Relaxed point defects in S3Se (Fddd)

Each is one defect in a periodic cell, named by the atoms that it adds and removes. Nearby atoms may have rearranged, and its site needn't be the most stable one. Unless it was free, the lattice is the bulk crystal's, which may come from another functional.

As in place of one Se atom (AsS48Se15, charge +1), loosely relaxed in HSE06:
64
Lattice="-10.3839 0 0 0 12.9599 0 -5.1919 0 -12.4925" pbc="T T T"
Se -9.787 3.472 -12.403
Se -13.516 6.216 -12.394
As -8.194 11.971 -12.413
Se -15.161 10.341 -12.27
S -13.944 0.749 -11.184
S -14.355 2.719 -11.242
S -8.889 7.079 -11.181
S -9.447 9.016 -11.129
S -7.012 0.062 -10.85
S -10.709 2.843 -10.519
S -12.61 6.827 -10.497
S -5.621 9.347 -10.53
S -7.35 4.343 -9.564
S -5.552 5.292 -9.512
S -12.69 10.914 -9.482
S -10.804 11.67 -9.513
S -7.421 11.79 -9.27
S -10.744 4.404 -9.226
S -12.596 5.241 -9.235
S -5.679 10.747 -9.061
S -10.706 0.333 -8.301
S -7.343 2.79 -8.265
S -5.645 6.859 -8.232
S -12.759 9.336 -8.212
S -4.05 0.639 -7.52
S -3.678 2.621 -7.491
S -9.323 7.116 -7.5
S -8.954 9.099 -7.495
Se -8.316 3.419 -6.401
Se -9.784 12.701 -6.409
Se -4.695 6.28 -6.348
Se -3.185 9.992 -6.285
Se -5.724 0.235 -6.17
Se -12.402 2.981 -6.115
Se -10.982 6.743 -6.125
Se -7.276 9.49 -6.145
S -6.681 3.847 -5.014
S -6.347 5.836 -4.988
S -11.826 10.356 -5.017
S -11.449 12.34 -5.037
S -2.968 3.64 -4.256
S -8.179 10.142 -4.26
S -4.814 12.58 -4.276
S -10.05 6.14 -4.243
S -8.227 1.175 -3.292
S -10.038 2.098 -3.269
S -2.966 7.801 -3.217
S -4.83 8.602 -3.244
S -4.877 1.2 -3.008
S -10.037 7.719 -2.968
S -8.2 8.587 -2.962
S -3.051 2.099 -2.946
S -9.993 3.661 -1.984
S -2.921 6.207 -1.968
S -8.225 12.605 -1.962
S -4.938 10.108 -1.886
S -1.713 12.466 -1.69
S -6.269 3.863 -1.272
S -6.648 5.842 -1.265
S -1.454 10.543 -1.031
Se -7.183 0.304 -0.152
Se -0.493 3.046 -0.076
Se -2.022 6.867 -0.084
Se -5.89 9.354 -0.056

As in place of one Se atom (AsS48Se15, atomic moments summing to 0.5 μB), relaxed in HSE06:
64
Lattice="-10.3839 0 0 0 12.9599 0 -5.1919 0 -12.4925" pbc="T T T"
Se -9.798 3.433 -12.39
Se -13.496 6.201 -12.419
Se -15.069 10.001 -12.388
As -8.323 12.408 -12.318
S -14.083 0.617 -11.229
S -14.479 2.593 -11.215
S -8.918 7.063 -11.209
S -9.343 9.033 -11.17
S -7.296 0.465 -10.595
S -5.752 9.402 -10.562
S -10.767 2.805 -10.528
S -12.584 6.824 -10.531
S -7.413 4.391 -9.488
S -5.567 5.243 -9.49
S -12.619 10.876 -9.49
S -10.755 11.686 -9.483
S -12.607 5.251 -9.254
S -10.779 4.359 -9.23
S -5.65 10.911 -9.218
S -7.404 11.959 -9.19
S -10.717 0.331 -8.244
S -7.441 2.836 -8.19
S -5.553 6.841 -8.244
S -12.673 9.317 -8.199
S -4.064 0.618 -7.528
S -3.706 2.602 -7.54
S -9.275 7.114 -7.53
S -8.89 9.094 -7.533
Se -4.634 6.24 -6.352
Se -8.354 3.497 -6.311
Se -3.17 9.979 -6.306
Se -9.803 12.697 -6.349
Se -5.721 0.227 -6.153
Se -12.428 3.017 -6.179
Se -10.935 6.735 -6.156
Se -7.223 9.487 -6.173
S -6.676 3.891 -4.964
S -6.296 5.872 -4.978
S -11.86 10.356 -4.974
S -11.467 12.334 -4.976
S -2.989 3.657 -4.308
S -10.005 6.122 -4.273
S -8.149 10.123 -4.292
S -4.772 12.58 -4.276
S -8.152 1.245 -3.254
S -9.994 2.104 -3.267
S -2.961 7.748 -3.23
S -4.799 8.614 -3.242
S -4.796 1.197 -3.005
S -2.974 2.102 -3.01
S -10.006 7.701 -3.002
S -8.168 8.569 -2.992
S -10.033 3.643 -1.951
S -2.966 6.148 -1.987
S -8.15 12.615 -1.998
S -4.848 10.132 -1.9
S -1.055 10.425 -1.369
S -6.254 3.835 -1.284
S -6.628 5.816 -1.281
S -1.473 12.413 -1.332
Se -7.225 0.262 -0.111
Se -0.577 2.98 -0.08
Se -2.053 6.746 -0.092
Se -5.803 9.423 -0.059

As in place of one Se atom (AsS48Se15, charge -1), relaxed in HSE06:
64
Lattice="-10.3839 0 0 0 12.9599 0 -5.1919 0 -12.4925" pbc="T T T"
Se -9.859 3.409 -12.452
As -8.429 12.807 -12.455
Se -13.527 6.246 -12.393
Se -15.038 9.969 -12.413
S -14.079 0.607 -11.209
S -14.478 2.584 -11.217
S -8.884 7.131 -11.195
S -9.255 9.116 -11.206
S -7.381 0.418 -10.587
S -10.801 2.808 -10.569
S -12.587 6.853 -10.514
S -5.601 9.325 -10.53
S -7.402 4.386 -9.496
S -5.552 5.226 -9.475
S -12.598 10.887 -9.49
S -10.751 11.74 -9.497
S -10.768 4.366 -9.274
S -12.592 5.264 -9.255
S -5.62 10.854 -9.189
S -7.397 11.823 -9.212
S -10.743 0.352 -8.218
S -7.463 2.823 -8.212
S -5.541 6.825 -8.227
S -12.616 9.335 -8.189
S -4.065 0.614 -7.541
S -3.685 2.593 -7.522
S -9.267 7.117 -7.533
S -8.877 9.097 -7.544
Se -8.364 3.497 -6.329
Se -4.63 6.225 -6.331
Se -3.152 9.983 -6.308
Se -9.811 12.685 -6.34
Se -5.729 0.219 -6.176
Se -10.936 6.74 -6.168
Se -7.212 9.485 -6.18
Se -12.412 2.977 -6.143
S -6.691 3.872 -4.969
S -6.295 5.849 -4.962
S -11.868 10.358 -4.941
S -11.455 12.332 -4.939
S -2.964 3.633 -4.274
S -10.03 6.12 -4.275
S -8.137 10.109 -4.294
S -4.807 12.603 -4.276
S -9.987 2.105 -3.267
S -8.16 1.214 -3.244
S -2.981 7.67 -3.249
S -4.797 8.589 -3.241
S -4.844 1.231 -3.02
S -3.002 2.088 -2.955
S -10.023 7.71 -3.013
S -8.17 8.543 -3.01
S -2.992 6.11 -1.955
S -8.171 12.595 -1.972
S -10.02 3.636 -1.94
S -4.762 10.137 -1.931
S -6.332 3.883 -1.299
S -6.673 5.872 -1.273
S -1.074 10.382 -1.324
S -1.509 12.382 -1.305
Se -7.224 0.247 -0.096
Se -0.577 2.923 -0.091
Se -2.043 6.745 -0.088
Se -5.73 9.48 -0.081
